Relaxed crystal structures

Y2MnFe2Si5 (P4/mnc), relaxed in PBEsol:
{"group": "P4/mnc", "cell": {"a": 10.353, "c": 5.376}, "sites": [["Y", "8h", 0.0706, 0.2353, 0], ["Mn", "4d", 0, 0.5, 0.25], ["Fe", "8h", 0.3552, 0.6219, 0], ["Si", "4e", 0, 0, 0.2671], ["Si", "8g", 0.1765, 0.6765, 0.25], ["Si", "8h", 0.1852, 0.4756, 0]]}

Lu2Mn2FeGaSi4 (P4/mnc), relaxed in r2SCAN:
{"group": "P4/mnc", "cell": {"a": 10.41, "c": 5.537}, "sites": [["Lu", "8h", 0.0743, 0.2446, 0], ["Fe", "4d", 0, 0.5, 0.25], ["Mn", "8h", 0.3585, 0.6227, 0], ["Ga", "4e", 0, 0, 0.225], ["Si", "8g", 0.1766, 0.6766, 0.25], ["Si", "8h", 0.1772, 0.4809, 0]]}
